Relaxed surfaces of Be2PGaN4 (I-4)

Miller indices refer to the conventional cell with roughly a = 4.1 Å, c = 8.2 Å. A slab's termination, or an adsorbate's site, needn't be the most stable one. Unless it was free, the lattice is the bulk crystal's, which may come from another functional.

A (102) slab (16 Be, 8 Ga, 32 N and 8 P atoms), relaxed in r2SCAN with the first 32 atoms held:
64
Lattice="4.0965 0 0 0 11.5885 0 0 0 24.2943" pbc="T T F"
N 3.081 4.376 9.867
Ga 0 0.002 10.016
Be 0 2.899 10.016
Be 0 5.796 10.016
P 0 8.693 10.016
N 3.064 9.993 10.044
N 2.947 1.516 10.069
N 3.198 7.298 10.081
N 1.033 8.722 11.316
N 1.149 0.056 11.53
P 2.048 1.451 11.464
N 1.016 2.751 11.493
Ga 2.048 4.348 11.464
N 0.899 5.863 11.518
Be 2.048 7.245 11.464
Be 2.048 10.142 11.464
N 3.081 1.48 12.764
Be 0 0.003 12.913
Be 0 2.9 12.913
P 0 5.797 12.913
N 3.064 7.097 12.942
Ga 0 8.694 12.913
N 3.198 4.402 12.979
N 2.947 10.209 12.966
N 1.033 5.826 14.213
Ga 2.048 1.452 14.361
N 0.899 2.966 14.415
Be 2.048 4.349 14.361
Be 2.048 7.246 14.361
N 1.149 8.748 14.427
P 2.048 10.143 14.361
N 1.016 11.443 14.39
N 3.326 7.291 7.018
N 3.146 1.302 7.077
N 3.167 10.183 7.145
Ga 3.968 2.941 7.233
N 2.95 4.457 7.167
Be 3.903 5.871 7.313
Be 3.932 8.693 7.319
P 3.888 11.525 7.367
N 1.076 0.039 8.379
Ga 2.079 7.271 8.381
P 2.063 4.385 8.535
Be 2.023 1.481 8.562
N 1.177 2.944 8.578
N 1.034 5.649 8.577
N 0.922 8.807 8.641
Be 2.004 10.099 8.556
N 3.086 10.151 15.682
N 3.056 4.204 15.831
Ga 4.093 5.741 15.835
Be 4.067 8.77 15.772
Be 0.019 0.043 15.931
N 3.174 1.517 15.905
P 0.007 2.881 15.867
N 3.057 7.346 15.893
Be 1.902 4.274 17.01
P 1.874 7.264 16.997
Be 1.802 1.508 17.08
N 0.994 2.969 17.111
Ga 1.896 10.275 17.203
N 0.957 0.173 17.331
N 1.312 5.831 17.29
N 1.074 8.554 17.346

A (110) slab (16 Be, 8 Ga, 32 N and 8 P atoms), relaxed in r2SCAN:
64
Lattice="5.7933 0 0 0 8.1956 0 0 0 25.5266" pbc="T T F"
N 4.57 1.167 6.932
N 1.598 5.46 6.874
Be 5.2 8.04 7.177
Ga 1.289 3.769 7.259
P 4.367 1.984 8.233
N 2.848 2.849 8.275
P 1.516 6.221 8.277
N 5.786 7.065 8.291
N 0.023 2.954 8.46
N 2.819 7.142 8.504
Be 4.253 6.347 8.703
Be 1.466 2.054 8.817
N 4.255 1.168 9.738
N 1.345 5.224 9.706
Be 2.909 0.015 9.806
Be 0.024 4.141 9.82
Ga 2.875 4.102 9.814
Ga 5.748 0.01 9.872
N 4.426 5.196 9.96
N 1.532 1.048 10.063
N 0.09 2.998 11.213
Be 1.455 6.143 11.244
N 2.99 7.088 11.224
Be 4.344 2.066 11.258
P 4.336 6.141 11.348
P 1.442 2.054 11.384
N 2.811 2.997 11.394
N 5.708 7.077 11.404
N 1.353 1.119 12.739
N 4.25 5.205 12.707
Ga 2.897 0.002 12.761
Be 5.791 0.002 12.773
N 4.44 1.107 12.82
Be 2.899 4.1 12.754
Ga 5.792 4.1 12.765
N 1.543 5.217 12.788
N 2.982 2.98 14.123
P 1.454 6.152 14.143
N 0.086 7.095 14.132
P 4.354 2.044 14.178
Be 1.442 2.045 14.283
N 5.7 2.99 14.303
Be 4.346 6.163 14.269
N 2.807 7.096 14.314
N 1.365 5.146 15.464
N 4.264 1.098 15.566
Ga 0.021 0.005 15.713
Be 2.873 0.043 15.707
Ga 2.941 4.107 15.655
Be 5.781 4.113 15.721
N 1.552 1.126 15.821
N 4.434 5.266 15.789
Be 1.43 6.152 16.709
Be 4.437 2.249 16.824
N 0.078 3.044 17.023
N 2.874 7.052 17.067
P 1.381 2.123 17.249
N 2.904 2.967 17.236
P 4.323 6.082 17.293
N 0.049 6.946 17.251
Be 3.49 3.942 18.349
Ga 1.608 7.867 18.268
N 4.12 5.265 18.595
N 1.298 1.362 18.653

A (112) slab (10 Be, 5 Ga, 20 N and 5 P atoms), relaxed in r2SCAN with the first 16 atoms held:
40
Lattice="5.0182 0 0 0 5.7933 0 0 0 25.6791" pbc="T T F"
N 2.488 4.25 11.613
N 0.124 0.083 11.701
N 2.393 1.543 11.748
N 0.015 2.814 11.855
Ga 3.346 0 12.321
P 0.837 1.448 12.321
Be 3.346 2.897 12.321
Be 0.837 4.345 12.321
N 0.816 1.354 13.978
N 3.471 2.979 14.066
N 0.721 4.44 14.113
N 3.361 5.711 14.221
Be 1.674 0 14.686
Be 4.183 1.448 14.686
Ga 1.674 2.897 14.686
P 4.183 4.345 14.686
N 3.669 0.026 7.005
N 0.816 1.629 7.112
N 3.46 2.812 7.154
Ga 1.893 0.217 7.519
P 4.272 1.479 7.566
Be 1.938 2.663 7.699
Be 3.892 4.316 7.681
N 4.167 1.337 9.287
N 1.794 2.984 9.34
N 4.053 4.429 9.41
N 1.667 5.671 9.418
Be 5.005 0.004 9.933
Be 2.551 1.443 9.964
Ga 5.008 2.874 9.952
P 2.506 4.34 9.962
N 4.132 1.577 16.272
N 4.19 4.26 16.356
N 1.723 0.029 16.494
Be 0.019 2.846 16.752
N 1.731 2.775 16.795
Be 2.536 4.328 16.886
P 2.716 1.28 17.142
Ga 4.908 0.102 17.262
N 3.384 0.613 18.447

A (101) slab (12 Be, 6 Ga, 24 N and 6 P atoms), relaxed in r2SCAN with the first 18 atoms held:
48
Lattice="5.0182 0 0 -1.6742 7.4794 0 0 0 24.9327" pbc="T T F"
Be 0.837 1.869 10.634
Be 2.509 5.609 10.634
N 0.124 3.447 11.122
N 1.796 7.187 11.122
Ga 3.346 2.991 11.55
Ga 0 6.731 11.55
N 0.721 0.809 12.083
N 2.393 4.549 12.083
P 4.183 0.373 12.466
P 0.837 4.113 12.466
N 3.361 1.725 12.97
N 0.015 5.465 12.97
Be 1.674 1.495 13.382
Be 3.346 5.235 13.382
N 0.816 2.991 13.691
N 2.488 6.731 13.691
Be 4.183 2.617 14.298
Be 0.837 6.357 14.298
N 3.463 6.673 7.345
Be 2.341 1.172 7.409
N 1.872 2.635 7.415
Ga 1.87 6.013 7.923
Ga 0.086 2.328 7.966
N 4.066 3.743 8.442
N 0.723 7.444 8.385
P -0.892 7.07 8.744
P 2.554 3.329 8.782
N 1.668 4.679 9.21
N 0.031 0.996 9.315
Be -0.015 4.475 9.703
Be 3.389 0.757 9.783
N 2.47 2.219 10.022
N -0.877 5.972 9.991
N 1.805 0.415 14.747
N 3.468 4.187 14.758
Ga 0.009 0.053 15.203
Ga 1.704 3.697 15.304
N 0.751 5.314 15.678
N 4.019 1.565 15.758
P 2.464 1.109 16.179
P -0.803 4.776 16.152
N 1.543 2.341 16.597
N 3.331 6.186 16.635
Be 1.66 6.156 16.782
Be -0.068 2.473 16.865
N -0.691 3.834 17.37
N 0.838 7.452 17.356
Be -0.538 6.802 17.538
